Relaxed point defects in AgAlO2 (Pna21)

Each is one defect in a periodic cell, named by the atoms that it adds and removes. Nearby atoms may have rearranged, and its site needn't be the most stable one. Unless it was free, the lattice is the bulk crystal's, which may come from another functional.

One O vacancy (Ag16Al16O31, charge +2), relaxed in r2SCAN:
63
Lattice="-5.3963 -6.9701 5.4162 5.3963 -6.9701 5.4162 -5.3963 6.9701 5.4162" pbc="T T T"
O 0.685 -2.281 2.314
O -2.08 -1.249 2.342
Al -0.524 -1.336 3.044
O -2.766 -2.989 4.411
O -0.168 -0.507 4.47
O -3.272 -5.756 5.083
O 2.089 -5.76 5.099
O -0.599 -4.688 5.096
O -3.384 1.225 5.051
Ag -5.143 4.442 5.35
Al -2.287 -4.33 5.443
Ag -5.091 -2.439 5.441
Al -5.071 0.895 5.438
Al -2.374 2.62 5.403
Al 0.391 -6.111 5.45
Al 3.057 -4.339 5.461
Ag 0.409 -2.633 5.486
Ag -2.564 -0.895 5.46
O -2.54 -3.993 7.148
O -5.203 0.47 7.141
O -2.488 3.019 7.115
O 0.209 -6.497 7.154
O 2.853 -3.942 7.158
O -2.08 -8.121 7.792
O -4.75 -2.304 7.777
O 0.658 -2.254 7.765
O -7.421 -1.201 7.824
O -2.063 -1.227 7.751
O 0.58 -9.271 7.865
Al -3.01 -9.583 8.12
Al 2.275 -9.62 8.139
Ag -2.97 -5.999 8.117
Ag 2.478 -6.031 8.11
Ag -5.773 -4.398 8.139
Al -3.057 -2.63 8.132
Al -0.38 -0.878 8.064
Ag -3.002 0.959 8.146
Al -0.377 -7.807 8.156
Ag -0.268 -4.431 8.173
Al -5.712 -0.874 8.151
Ag -5.712 2.485 8.171
O -2.822 -9.994 9.82
O -2.885 -2.99 9.844
O -0.179 -0.441 9.771
O -0.223 -7.405 9.853
O -8.297 -2.991 9.852
O -5.518 -0.474 9.85
Al 0.448 -12.882 10.276
O -3.377 -5.754 10.44
O -6.079 -4.711 10.419
O -0.679 -4.663 10.535
O -0.605 -11.624 10.714
Al -5.058 -6.086 10.825
Al -2.381 -4.344 10.832
Ag -5.12 -2.546 10.847
Ag -2.45 -0.931 10.762
Ag -2.403 -7.911 10.862
Ag -7.733 -0.976 10.851
O -5.259 -6.447 12.544
O -2.614 -3.983 12.543
Ag -2.834 -6.07 13.367
Ag -5.672 -4.411 13.376
Al -3.056 -9.562 13.573

One Al vacancy (Ag16Al15O32, charge -3), loosely relaxed in r2SCAN:
63
Lattice="-5.3963 -6.9701 5.4162 5.3963 -6.9701 5.4162 -5.3963 6.9701 5.4162" pbc="T T T"
O 0.595 -2.137 2.536
O -2.098 -1.237 2.517
Al -0.465 -0.809 2.986
O -2.907 -3.051 4.367
O -0.319 -0.527 4.712
O -0.592 -4.669 4.935
O -3.158 -5.792 5.045
O 2.042 -5.648 4.996
O -3.381 1.254 5.033
Al 0.373 -6.101 5.306
Al -5.065 0.898 5.34
Al -2.289 -4.353 5.363
Al 3.004 -4.237 5.436
Ag -2.594 -0.969 5.43
Ag 0.262 -2.609 5.469
Al -2.389 2.635 5.505
Ag 3.774 -7.072 5.716
Ag -5.298 4.322 5.666
O 0.118 -6.488 6.992
O -5.236 0.478 7.029
O -2.367 -3.907 7.063
O 2.792 -4.029 7.154
O -2.847 3.012 7.152
Ag -3.286 -6.229 7.547
O -5.55 -6.323 7.564
O 0.647 -9.225 7.66
O 0.738 -2.37 7.73
O -4.61 -2.22 7.654
O -7.337 -1.312 7.694
O -2.052 -8.21 7.764
Ag -5.423 -4.262 7.76
O -1.959 -1.22 7.753
Al -0.361 -7.846 7.988
Al -5.671 -0.878 8.049
Ag -5.689 2.577 8.023
Al 2.286 -9.621 8.081
Ag 2.384 -6.064 8.08
Ag -0.242 -4.473 8.073
Al -2.955 -2.628 8.106
Ag -2.788 0.913 8.11
Al -3.11 -9.535 8.168
Al -0.264 -1.015 8.192
O -0.131 -7.355 9.67
O -5.438 -0.487 9.72
O -2.922 -3.054 9.78
O -8.163 -3.014 9.84
O -2.957 -9.869 9.877
O -0.013 -0.832 9.873
O -0.735 -4.726 10.418
O -3.426 -5.789 10.529
O -0.686 -11.332 10.639
Ag 0.196 -9.35 10.627
Ag -8.345 -0.944 10.584
Ag -5.153 -2.599 10.699
Ag -2.426 -7.813 10.78
O -6.098 -4.71 10.786
Al -2.43 -4.372 10.781
Al -5.088 -6.104 10.988
O -2.517 -3.964 12.492
O -5.087 -6.588 12.682
Al -2.979 -9.634 13.557
Ag -2.807 -6.073 13.628
Ag -5.454 -5.213 14.288

One Al vacancy (Ag16Al15O32, charge -2, atomic moments summing to 0.9 μB), loosely relaxed in r2SCAN:
63
Lattice="-5.3963 -6.9701 5.4162 5.3963 -6.9701 5.4162 -5.3963 6.9701 5.4162" pbc="T T T"
O 0.595 -2.19 2.513
O -2.086 -1.234 2.51
Al -0.441 -0.856 2.987
O -2.903 -3.054 4.375
O -0.306 -0.537 4.703
O -3.186 -5.796 5.045
O 2.074 -5.678 5.001
O -0.59 -4.68 4.955
O -3.394 1.268 4.988
Al 0.389 -6.111 5.308
Al -5.073 0.89 5.327
Al -2.29 -4.359 5.37
Al 2.98 -4.222 5.441
Ag -2.592 -0.961 5.434
Ag 0.261 -2.617 5.48
Al -2.393 2.639 5.478
Ag -5.28 4.302 5.642
Ag 3.929 -6.93 5.757
O 0.144 -6.498 6.996
O -5.226 0.455 7.017
O -2.394 -3.913 7.073
O -2.814 2.996 7.138
O 2.775 -4.031 7.171
O -5.448 -6.402 7.519
O 0.648 -9.236 7.671
O -2.059 -8.216 7.702
Ag -3.179 -6.15 7.658
O -4.646 -2.25 7.672
O -7.369 -1.295 7.707
Ag -5.447 -4.314 7.761
O 0.711 -2.358 7.757
O -1.984 -1.215 7.791
Al -0.366 -7.857 7.978
Al -5.689 -0.888 8.047
Ag -5.669 2.54 8.027
Al -3.099 -9.551 8.148
Al 2.291 -9.621 8.086
Ag 2.409 -6.094 8.058
Ag -0.273 -4.5 8.079
Al -2.983 -2.631 8.122
Ag -2.825 0.915 8.071
Al -0.286 -0.993 8.177
O -0.164 -7.364 9.665
O -5.477 -0.484 9.724
O -2.926 -3.049 9.796
O -2.953 -9.863 9.865
O -8.205 -2.96 9.868
O 0.012 -0.799 9.885
O -0.736 -4.72 10.425
O -3.427 -5.79 10.53
Ag 0.199 -9.349 10.631
Ag -8.346 -0.901 10.574
O -0.7 -11.343 10.672
O -6.106 -4.708 10.7
Ag -5.148 -2.59 10.719
Ag -2.423 -7.811 10.776
Al -2.433 -4.37 10.791
Al -5.097 -6.094 10.971
O -2.51 -3.969 12.505
O -5.13 -6.555 12.678
Al -3.001 -9.624 13.564
Ag -2.809 -6.043 13.611
Ag -5.478 -5.184 14.289

One interstitial O atom (Ag16Al16O33, charge -2), loosely relaxed in r2SCAN:
65
Lattice="-5.3963 -6.9701 5.4162 5.3963 -6.9701 5.4162 -5.3963 6.9701 5.4162" pbc="T T T"
O 0.774 -2.236 2.293
O -1.89 -1.259 2.256
Al -0.228 -0.836 2.632
O -0.101 -0.383 4.322
O -2.659 -2.945 4.418
O -3.783 -5.258 4.624
O -0.533 -4.485 4.948
O -3.313 1.204 5.139
O 1.795 -5.766 5.188
Al -5.174 -6.022 5.334
Al -2.312 -4.511 5.38
Ag -5.01 -2.777 5.354
Ag -2.423 -0.948 5.352
Ag -5.202 4.467 5.415
Al 2.788 -4.378 5.525
Ag 0.167 -2.41 5.452
Al -5.003 0.842 5.457
Al -2.328 2.605 5.494
Al -0.011 -6.116 5.564
O -1.852 -6.218 6.009
O -5.125 -6.457 7.039
O -2.519 -3.858 7.037
O -5.247 0.451 7.144
O 2.736 -4.01 7.24
O -2.479 2.942 7.21
O 0.37 -6.514 7.302
O -2.078 -1.135 7.746
O 0.816 -9.255 7.794
O -4.734 -2.311 7.767
O -7.407 -1.293 7.772
O 0.633 -2.218 7.851
O -1.865 -8.346 7.996
Al 2.507 -9.613 8.131
Ag -2.866 -6.109 8.135
Ag -5.691 -4.436 8.056
Ag -0.424 -4.433 8.06
Al -3.025 -2.587 8.09
Al -5.716 -0.908 8.148
Al -0.388 -0.809 8.11
Ag -5.628 2.548 8.139
Al -2.993 -9.64 8.209
Al -0.209 -7.881 8.226
Ag 2.535 -6.156 8.15
Ag -3.086 0.94 8.349
O -2.778 -2.991 9.795
O -5.456 -0.53 9.823
O -0.282 -0.447 9.822
O -3.04 -9.988 9.929
O -0.043 -7.539 9.944
O -8.304 -3.036 9.9
O -3.329 -5.723 10.441
O -6.038 -4.651 10.483
O -0.611 -4.735 10.469
O -0.946 -11.7 10.569
Ag -2.332 -7.911 10.805
Al -5.019 -6.057 10.807
Al -2.298 -4.343 10.809
Ag -7.933 -1.127 10.791
Ag -2.616 -0.843 10.783
Ag -5.1 -2.52 10.882
O -5.222 -6.473 12.499
O -2.453 -3.997 12.517
Al -3.094 -9.595 13.605
Ag -2.909 -6.169 13.569
Ag -5.617 -4.366 13.646

One interstitial O atom (Ag16Al16O33, charge -1, atomic moments summing to 0.9 μB), loosely relaxed in r2SCAN:
65
Lattice="-5.3963 -6.9701 5.4162 5.3963 -6.9701 5.4162 -5.3963 6.9701 5.4162" pbc="T T T"
O 0.767 -2.238 2.271
O -1.914 -1.283 2.258
Al -0.247 -0.84 2.606
O -0.106 -0.406 4.299
O -2.705 -2.945 4.444
O -3.752 -5.324 4.609
O -0.605 -4.551 4.98
O 1.79 -5.78 5.171
O -3.309 1.233 5.18
Al -5.172 -6.045 5.312
Ag -2.417 -0.917 5.326
Al -2.369 -4.49 5.39
Ag -5.067 -2.774 5.403
Ag 0.144 -2.455 5.378
Ag -5.21 4.461 5.391
Al 2.798 -4.393 5.5
Al -4.993 0.853 5.514
Al -2.304 2.633 5.487
Al 0.024 -6.125 5.595
O -1.921 -6.244 6.097
O -5.116 -6.467 7.019
O -2.584 -3.957 7.101
O 2.747 -4.036 7.218
O -5.219 0.479 7.212
O -2.42 3.031 7.196
O 0.325 -6.488 7.341
O -2.052 -1.18 7.703
O 0.766 -9.247 7.828
O -4.725 -2.294 7.813
O 0.659 -2.229 7.794
O -7.39 -1.297 7.768
Ag -5.713 -4.44 8.033
Al 2.464 -9.624 8.145
O -1.933 -8.207 8.091
Ag -2.712 -6.041 8.079
Ag -0.259 -4.36 8.126
Al -3.022 -2.596 8.111
Al -0.367 -0.822 8.064
Ag -5.638 2.594 8.15
Al -2.999 -9.595 8.213
Ag 2.533 -6.168 8.187
Al -5.712 -0.896 8.184
Al -0.218 -7.864 8.287
Ag -3.036 0.954 8.303
O -2.754 -2.974 9.813
O -0.269 -0.465 9.781
O -3.05 -9.995 9.921
O -8.297 -3.029 9.871
O -5.564 -0.532 9.884
O -0.028 -7.531 9.999
O -3.321 -5.721 10.308
O -0.935 -11.713 10.531
O -0.621 -4.745 10.505
O -6.024 -4.648 10.455
Ag -7.949 -1.115 10.728
Al -5.009 -6.062 10.753
Al -2.311 -4.348 10.81
Ag -2.585 -0.837 10.779
Ag -2.341 -7.915 10.855
Ag -5.048 -2.535 10.91
O -5.184 -6.492 12.449
O -2.525 -4.018 12.519
Ag -2.904 -6.177 13.505
Al -3.071 -9.609 13.572
Ag -5.628 -4.417 13.622

One interstitial Ag atom (Ag17Al16O32, charge +1), loosely relaxed in r2SCAN:
65
Lattice="-5.3963 -6.9701 5.4162 5.3963 -6.9701 5.4162 -5.3963 6.9701 5.4162" pbc="T T T"
O 0.733 -2.402 2.345
O -1.94 -1.419 2.368
Al -0.246 -1.014 2.732
Ag -2.654 0.035 3.712
O -2.902 -3.124 4.456
O -0.133 -0.63 4.452
O 2.072 -5.764 5.146
O -0.661 -4.743 5.087
O -3.424 1.353 5.107
O -3.321 -5.869 5.179
Al 0.348 -6.149 5.396
Al 3.148 -4.374 5.42
Ag -5.092 -2.543 5.439
Al -2.293 2.658 5.424
Ag -5.081 4.365 5.426
Al -5.018 -6.18 5.5
Al -2.352 -4.444 5.475
Ag 0.48 -2.728 5.493
Al -5.065 0.868 5.489
Ag -2.045 -1.472 5.785
O 0.064 -6.56 7.092
O -2.389 2.993 7.134
O -5.214 -6.594 7.189
O -2.596 -3.966 7.159
O -5.124 0.461 7.18
Ag 1.562 -5.165 7.691
O 0.677 -9.261 7.826
O -4.803 -2.322 7.79
O 0.714 -2.247 7.816
O -7.418 -1.084 7.779
O -2.031 -8.196 7.858
O -2.063 -1.286 7.986
Al -2.973 -9.646 8.134
Ag -5.653 -4.521 8.15
Al -5.718 -0.867 8.144
Al 2.335 -9.709 8.173
Al -0.339 -7.869 8.179
Ag -3.005 -6.076 8.196
Al -3.154 -2.667 8.228
Al -0.349 -0.891 8.215
Ag -2.968 0.972 8.174
Ag -5.704 2.506 8.161
Ag -0.702 -4.055 8.456
O -2.796 -10.037 9.827
O -8.169 -2.959 9.836
O -5.5 -0.541 9.844
O -0.109 -7.434 9.862
O -2.964 -3.106 9.915
O -0.158 -0.536 9.913
O -6.054 -4.804 10.443
O -0.574 -11.723 10.535
O -3.384 -5.873 10.535
O -0.73 -4.734 10.622
Ag -2.372 -7.968 10.827
Al -5.077 -6.209 10.859
Al -2.441 -4.449 10.921
Ag -5.15 -2.604 10.922
Ag -7.721 -0.981 10.933
Ag -2.425 -0.988 10.871
O -2.352 -10.746 12.511
O -5.331 -6.546 12.563
O -2.604 -4.093 12.613
Al -2.966 -9.466 13.573
Ag -5.638 -4.486 13.599
Ag -3.079 -6.065 13.661

One interstitial Ag atom (Ag17Al16O32, charge +2, atomic moments summing to 1 μB), loosely relaxed in r2SCAN:
65
Lattice="-5.3963 -6.9701 5.4162 5.3963 -6.9701 5.4162 -5.3963 6.9701 5.4162" pbc="T T T"
O 0.721 -2.391 2.358
O -1.973 -1.378 2.379
Al -0.258 -0.999 2.724
Ag -2.655 0.047 3.749
O -2.889 -3.127 4.448
O -0.183 -0.606 4.446
O -0.655 -4.746 5.1
O -3.318 -5.873 5.167
O 2.069 -5.752 5.166
O -3.396 1.331 5.153
Al 0.338 -6.162 5.383
Al 3.153 -4.354 5.425
Ag -5.089 -2.564 5.437
Al -2.293 2.672 5.449
Ag -5.106 4.378 5.436
Al -5.02 -6.176 5.49
Al -2.347 -4.451 5.477
Ag 0.476 -2.711 5.463
Al -5.061 0.864 5.5
Ag -2.052 -1.533 5.774
O 0.091 -6.582 7.096
O -5.22 -6.583 7.18
O -2.582 -3.968 7.164
O -5.144 0.462 7.192
O -2.397 2.991 7.166
Ag 1.577 -5.222 7.619
O 0.672 -9.285 7.829
O -4.806 -2.328 7.783
O 0.697 -2.253 7.799
O -7.437 -1.092 7.791
O -2.031 -8.189 7.871
O -2.077 -1.262 7.96
Al -5.729 -0.879 8.143
Al 2.337 -9.715 8.16
Al -2.985 -9.635 8.152
Al -0.332 -7.891 8.19
Ag -2.994 -6.077 8.168
Ag -5.636 -4.524 8.15
Al -3.152 -2.66 8.224
Al -0.356 -0.884 8.202
Ag -2.994 0.966 8.188
Ag -5.703 2.51 8.162
Ag -0.658 -4.04 8.45
O -5.501 -0.561 9.846
O -2.807 -10.012 9.852
O -0.068 -7.446 9.866
O -2.941 -3.091 9.91
O -8.206 -2.961 9.857
O -0.167 -0.529 9.901
O -6.056 -4.781 10.448
O -0.574 -11.71 10.532
O -3.383 -5.869 10.507
O -0.718 -4.744 10.595
Ag -2.339 -7.943 10.84
Al -5.077 -6.194 10.85
Al -2.429 -4.449 10.904
Ag -5.131 -2.615 10.912
Ag -7.706 -0.988 10.943
Ag -2.408 -0.985 10.872
O -2.376 -10.772 12.545
O -5.318 -6.542 12.554
O -2.58 -4.09 12.6
Al -2.99 -9.469 13.593
Ag -5.632 -4.493 13.577
Ag -3.089 -6.058 13.659

One interstitial Al atom (Ag16Al17O32, charge +3), loosely relaxed in r2SCAN:
65
Lattice="-5.3963 -6.9701 5.4162 5.3963 -6.9701 5.4162 -5.3963 6.9701 5.4162" pbc="T T T"
O 0.704 -2.36 2.585
O -2.027 -1.321 2.554
Al -0.325 -0.963 2.845
O -3.233 -3.209 4.496
O -0.188 -0.477 4.524
O -0.528 -4.67 4.946
O -3.221 -5.935 5.128
O 2.267 -5.832 5.065
O -3.34 1.313 5.119
Al 0.521 -6.095 5.239
Al -2.198 -4.512 5.325
Al -5.038 0.973 5.299
Ag -2.358 -0.777 5.426
Al -4.919 -6.252 5.527
Ag 0.449 -2.54 5.482
Al -2.357 2.691 5.502
Ag -5.119 4.405 5.517
Al 3.211 -4.456 5.579
Al -4.422 -3.321 5.893
O 0.16 -6.465 6.915
O -2.921 -3.938 6.877
O -5.398 0.502 6.944
O -5.16 -6.652 7.199
O -2.474 3.018 7.215
O 2.89 -4.083 7.254
O -4.658 -2.229 7.306
O 0.649 -9.273 7.65
O -1.983 -1.255 7.716
O 0.688 -2.293 7.81
O -7.348 -1.386 7.804
O -1.992 -8.172 7.88
Al -0.26 -7.798 7.936
Ag -5.515 2.517 7.889
Ag -0.196 -4.483 8.019
Al -5.688 -0.874 7.959
Al 2.283 -9.651 8.148
Al -3.027 -2.583 8.078
Ag -2.925 0.912 8.087
Al -2.978 -9.606 8.235
Ag 2.397 -6.177 8.182
Ag -2.938 -6.061 8.162
Al -0.316 -0.879 8.153
Ag -5.835 -4.725 8.325
O 0.201 -7.338 9.592
O -5.289 -0.48 9.608
O -2.961 -3.006 9.744
O -2.663 -10.114 9.927
O -8.321 -2.955 9.933
O -0.201 -0.444 9.855
Ag -0.973 -8.877 10.299
O -0.721 -4.661 10.303
O -3.444 -5.676 10.425
O -6.064 -4.62 10.558
Ag -5.127 -2.477 10.719
Al -2.382 -4.301 10.781
O -0.298 -11.528 10.907
Al -5.115 -6.054 10.886
Ag -7.6 -1.036 10.885
Ag -2.308 -1.05 10.977
Ag -2.754 -7.334 11.562
O -2.51 -3.951 12.509
O -5.219 -6.463 12.598
Ag -5.689 -4.387 13.495
Al -3.039 -9.671 13.624
Ag -3.121 -5.782 13.72

O in place of one Ag atom (Ag15Al16O33, charge +1), loosely relaxed in r2SCAN:
64
Lattice="-5.3963 -6.9701 5.4162 5.3963 -6.9701 5.4162 -5.3963 6.9701 5.4162" pbc="T T T"
O 0.592 -2.201 2.301
O -2.125 -1.179 2.381
Al -0.424 -0.803 2.653
O -0.176 -0.41 4.357
O -2.804 -2.98 4.505
O -3.396 1.19 5.008
O 2.041 -5.778 5.091
O -3.358 -5.713 5.109
O -0.619 -4.656 5.185
Al -5.054 -6.1 5.331
Al 3.058 -4.356 5.31
Ag 0.278 -2.502 5.329
Al -5.083 0.854 5.445
Al -2.51 2.644 5.396
Ag -5.168 4.407 5.367
Al 0.335 -6.12 5.464
Al -2.325 -4.339 5.503
Ag -5.03 -2.535 5.479
Ag -2.405 -0.905 5.455
O -5.404 -6.398 7.037
O 2.997 -3.949 7.021
O -2.655 2.994 7.091
O 0.193 -6.543 7.171
O -2.522 -3.97 7.212
O -5.173 0.466 7.154
O -2.067 -8.19 7.735
O 0.698 -2.295 7.677
O -7.4 -1.213 7.715
O -4.698 -2.266 7.847
O -2.005 -1.211 7.775
Ag -5.469 -4.341 7.868
Al -3.125 -9.56 8.067
O 0.609 -9.322 8.058
Ag -2.952 -6.063 8.125
Ag 2.374 -5.953 8.052
Al -0.304 -0.907 8.112
Ag -3.003 0.9 8.134
Al 2.348 -9.59 8.215
Al -0.384 -7.87 8.162
Ag -0.281 -4.427 8.193
Al -2.999 -2.602 8.213
Al -5.725 -0.861 8.177
Ag -5.706 2.539 8.207
O -8.254 -3.022 9.74
O -2.911 -9.987 9.759
O -0.079 -0.535 9.806
O -5.647 -0.403 9.842
O -0.271 -7.439 9.871
O -2.742 -2.943 9.9
O -0.669 -11.695 10.162
O -3.329 -5.739 10.481
O -6.128 -4.77 10.545
O -0.67 -4.689 10.566
Ag -2.41 -7.944 10.8
Ag -7.752 -0.95 10.765
Ag -2.522 -0.93 10.798
Al -4.969 -6.162 10.852
Al -2.374 -4.313 10.913
O -5.393 -3.84 11.413
O -5.235 -6.473 12.56
O -2.539 -3.972 12.635
Ag -5.684 -4.366 13.427
Al -2.996 -9.603 13.452
Ag -2.88 -6.07 13.596

O in place of one Ag atom (Ag15Al16O33, charge -1), loosely relaxed in r2SCAN:
64
Lattice="-5.3963 -6.9701 5.4162 5.3963 -6.9701 5.4162 -5.3963 6.9701 5.4162" pbc="T T T"
O 0.627 -2.269 2.322
O -2.059 -1.181 2.347
Al -0.36 -0.862 2.658
O -2.78 -2.966 4.435
O -0.073 -0.55 4.359
O 2.018 -5.762 5.119
O -3.366 -5.706 5.051
O -0.646 -4.68 5.144
O -3.343 1.257 5.14
Ag -2.439 -0.868 5.349
Al -5.053 -6.09 5.365
Al 3.025 -4.355 5.428
Al -2.341 -4.329 5.439
Ag 0.261 -2.55 5.423
Ag -5.065 -2.537 5.4
Ag -5.069 4.475 5.397
Al 0.325 -6.119 5.465
Al -5.044 0.919 5.483
Al -2.298 2.683 5.501
O -5.252 -6.487 7.066
O 2.912 -3.984 7.14
O -2.55 -3.948 7.139
O 0.142 -6.493 7.173
O -5.237 0.495 7.174
O -2.718 2.954 7.194
O -1.989 -1.205 7.707
O -2.058 -8.208 7.822
O 0.688 -2.317 7.781
O -4.683 -2.204 7.779
O -7.418 -1.235 7.784
Ag -5.516 -4.316 7.873
O 0.649 -9.236 7.972
Al 2.342 -9.562 8.144
Ag -2.942 -6.048 8.072
Al -3.004 -2.578 8.145
Al -0.299 -0.887 8.073
Al -3.099 -9.591 8.164
Al -0.361 -7.845 8.176
Ag 2.342 -6.022 8.202
Ag -0.303 -4.435 8.206
Al -5.738 -0.852 8.188
Ag -2.943 0.879 8.156
Ag -5.725 2.554 8.186
O -8.257 -3.016 9.849
O -2.734 -2.942 9.819
O -0.128 -0.455 9.761
O -2.912 -9.968 9.872
O -0.205 -7.367 9.873
O -5.641 -0.42 9.86
O -6.148 -5.01 10.072
O -0.689 -11.669 10.426
O -3.317 -5.712 10.425
O -0.652 -4.649 10.562
Al -4.962 -6.175 10.764
Ag -7.749 -0.926 10.838
Ag -2.451 -0.922 10.79
Ag -2.341 -7.901 10.883
Al -2.362 -4.289 10.85
O -5.861 -3.937 11.165
O -5.164 -6.554 12.449
O -2.547 -3.942 12.563
Ag -2.984 -6.031 13.525
Ag -5.724 -4.395 13.52
Al -3.013 -9.618 13.562

O in place of one Al atom (Ag16Al15O33, charge +1, atomic moments summing to 1.9 μB), loosely relaxed in r2SCAN:
64
Lattice="-5.3963 -6.9701 5.4162 5.3963 -6.9701 5.4162 -5.3963 6.9701 5.4162" pbc="T T T"
O 0.654 -2.291 2.246
O -2.109 -1.258 2.306
Al -0.421 -0.966 2.583
O -0.149 -0.375 4.209
O -2.836 -3.021 4.406
O -2.904 -5.864 4.962
O 2.09 -5.721 5.129
O -3.3 1.218 5.089
O -0.493 -4.521 5.174
Al -2.233 -4.316 5.426
Al 2.988 -4.231 5.423
Ag -2.399 -0.956 5.38
Al -4.997 0.848 5.43
Al -2.279 2.615 5.448
Ag -4.992 4.224 5.388
Al 0.377 -6.03 5.469
Ag -5.035 -2.479 5.538
Ag 0.273 -2.345 5.465
O -5.36 -6.573 6.814
O -2.567 -3.978 7.125
O -5.167 0.481 7.141
O 0.158 -6.489 7.154
O 2.858 -3.917 7.155
O -2.466 3.022 7.151
O 0.612 -9.299 7.775
O -2.062 -8.155 7.816
O -7.409 -1.162 7.804
O -2.035 -1.219 7.798
Ag -2.954 -6.049 7.934
O -4.73 -2.266 7.854
O 0.688 -2.209 7.944
Ag -5.707 -4.459 8.009
Al -3.066 -9.579 8.123
Al 2.301 -9.64 8.109
Al -0.338 -7.862 8.141
Ag 2.415 -6.031 8.122
Ag -0.244 -4.404 8.139
Al -0.372 -0.841 8.148
Al -3.036 -2.633 8.161
Al -5.714 -0.832 8.169
Ag -3.023 0.967 8.18
Ag -5.723 2.521 8.201
O -3.069 -9.909 9.848
O -0.109 -7.467 9.842
O -2.82 -3.039 9.849
O -8.159 -2.968 9.886
O -5.528 -0.395 9.86
O -0.393 -0.677 10.083
O -0.715 -11.213 10.357
O -3.318 -5.805 10.439
O -5.996 -4.673 10.437
O -0.645 -4.753 10.489
O 0.029 -13.405 10.797
Al -5.019 -6.098 10.755
Al -2.336 -4.399 10.839
Ag -2.711 -0.96 10.788
Ag -7.853 -0.914 10.801
Ag -2.345 -7.901 10.859
Ag -5.146 -2.511 10.866
O -5.234 -6.524 12.487
O -2.544 -4.028 12.549
Al -2.995 -9.541 13.595
Ag -3.091 -5.996 13.655
Ag -5.733 -4.667 13.717

O in place of one Al atom (Ag16Al15O33, charge +3, atomic moments summing to 1.9 μB), loosely relaxed in r2SCAN:
64
Lattice="-5.3963 -6.9701 5.4162 5.3963 -6.9701 5.4162 -5.3963 6.9701 5.4162" pbc="T T T"
O 0.642 -2.286 2.209
O -2.122 -1.251 2.309
Al -0.433 -0.97 2.591
O -0.128 -0.396 4.226
O -2.873 -3.008 4.45
O 2.281 -2.951 4.434
O -2.907 -5.875 4.849
O 2.094 -5.758 5.149
O -3.287 1.201 5.096
O -0.51 -4.542 5.213
Ag 0.198 -2.396 5.334
O -5.352 -6.449 5.403
Al -2.263 -4.335 5.425
Al 2.937 -4.237 5.434
Ag -2.392 -0.954 5.398
Ag -5.005 4.239 5.35
Al 0.37 -6.06 5.502
Al -4.983 0.832 5.454
Al -2.273 2.609 5.452
Ag -5.078 -2.522 5.588
O -5.359 -6.555 6.813
O -2.618 -4.018 7.128
O 0.17 -6.505 7.195
O 2.872 -3.914 7.156
O -5.14 0.478 7.174
O -2.463 3.022 7.159
O 0.592 -9.334 7.797
O -7.407 -1.166 7.812
O -2.04 -1.23 7.819
O -2.072 -8.149 7.852
Ag -2.896 -6.064 7.922
O -4.734 -2.275 7.852
O 0.678 -2.226 7.994
Al -3.083 -9.573 8.115
Al 2.294 -9.632 8.143
Ag -5.709 -4.447 8.052
Ag -0.223 -4.42 8.146
Al -0.373 -0.856 8.117
Al -0.34 -7.879 8.172
Ag 2.42 -6.019 8.151
Al -3.037 -2.653 8.167
Al -5.711 -0.834 8.195
Ag -3.011 0.968 8.167
Ag -5.68 2.52 8.198
O -0.089 -7.524 9.892
O -8.149 -2.967 9.902
O -2.808 -3.042 9.867
O -5.537 -0.423 9.894
O -0.421 -0.643 10.147
O -0.752 -11.144 10.285
O -5.984 -4.677 10.449
O -3.301 -5.819 10.483
O -0.627 -4.765 10.505
Al -5.009 -6.105 10.777
Ag -2.688 -0.978 10.757
Ag -7.845 -0.905 10.797
Ag -2.338 -7.911 10.85
Al -2.318 -4.409 10.86
Ag -5.098 -2.525 10.888
O -5.233 -6.504 12.521
O -2.539 -4.023 12.581
Ag -2.965 -6.01 13.523
Al -2.997 -9.546 13.61
Ag -5.789 -4.583 13.659

O in place of one Al atom (Ag16Al15O33, charge -1), loosely relaxed in r2SCAN:
64
Lattice="-5.3963 -6.9701 5.4162 5.3963 -6.9701 5.4162 -5.3963 6.9701 5.4162" pbc="T T T"
O 0.675 -2.2 2.126
O -1.981 -1.206 2.304
Al -0.297 -0.855 2.611
O -0.15 -0.459 4.307
O 2.152 -2.891 4.35
O -2.88 -3.038 4.453
O -3.394 1.168 4.998
O 1.928 -5.656 5.052
O -0.841 -4.83 5.066
Ag 0.006 -2.605 5.237
Al 2.917 -4.187 5.268
Al 0.275 -6.142 5.44
Ag -2.436 -0.931 5.437
Al -5.067 0.823 5.44
Al -2.399 2.578 5.386
O -3.408 -5.864 5.524
Al -2.432 -4.314 5.567
Ag -5.098 -2.547 5.577
O -4.772 -5.698 6.057
O 2.928 -3.951 7.014
O -2.664 2.967 7.066
O 0.17 -6.487 7.159
O -5.195 0.472 7.161
O -2.506 -3.93 7.257
O -4.862 -6.282 7.421
O 0.704 -2.389 7.51
O -1.979 -8.256 7.707
O 0.743 -9.213 7.752
O -4.7 -2.226 7.841
O -2.007 -1.251 7.767
O -7.44 -1.192 7.756
Al -3.081 -9.58 8.033
Ag 2.46 -6.043 8.002
Al -0.277 -1.024 8.031
Al 2.389 -9.58 8.142
Al -0.31 -7.891 8.122
Ag -2.951 0.899 8.083
Ag -5.637 2.631 8.141
Ag -0.23 -4.437 8.177
Ag -5.824 -4.268 8.215
Al -5.75 -0.855 8.168
Ag -2.641 -6.076 8.314
Al -3.031 -2.597 8.262
O -8.232 -3.097 9.702
O 0.103 -0.743 9.694
O -0.214 -7.451 9.828
O -5.619 -0.525 9.877
O -2.886 -2.973 9.957
O -0.864 -11.134 10.101
O -3.367 -5.734 10.528
O -6.096 -4.742 10.514
O -0.71 -4.76 10.576
Ag 0.097 -2.686 10.607
Ag -1.829 -0.256 10.618
Ag -8.118 -1.05 10.717
Ag -2.398 -7.932 10.782
Al -5.051 -6.122 10.77
Al -2.388 -4.334 10.93
Ag -5.14 -2.593 10.909
O -5.201 -6.631 12.434
O -2.505 -4.038 12.66
Al -3.028 -9.61 13.437
Ag -3.028 -6.086 13.709
Ag -5.676 -5.038 13.777
